Relaxed surfaces of YWN3 (Pnma)

Miller indices refer to the conventional cell with roughly a = 14.8 Å, b = 3.7 Å, c = 5.5 Å. A slab's termination, or an adsorbate's site, needn't be the most stable one. Unless it was free, the lattice is the bulk crystal's, which may come from another functional.

A (100) slab (12 N, 4 W and 4 Y atoms), relaxed in r2SCAN:
20
Lattice="3.6572 0 0 0 5.4756 0 0 0 28.4451" pbc="T T F"
N 0.914 2.48 7.602
W 2.743 2.986 8.179
N 2.743 4.71 8.673
Y 0.914 0.547 9.336
N 2.743 2.049 9.748
N 0.914 4.905 11.328
Y 2.743 3.428 11.635
N 0.914 2.139 12.475
W 0.914 0.413 12.928
N 2.743 5.22 13.384
N 0.914 0.255 15.061
W 2.743 5.063 15.517
N 2.743 3.337 15.97
Y 0.914 2.048 16.81
N 2.743 0.571 17.117
N 0.914 3.426 18.697
Y 2.743 4.928 19.109
N 0.914 0.766 19.773
W 0.914 2.489 20.267
N 2.743 2.996 20.843
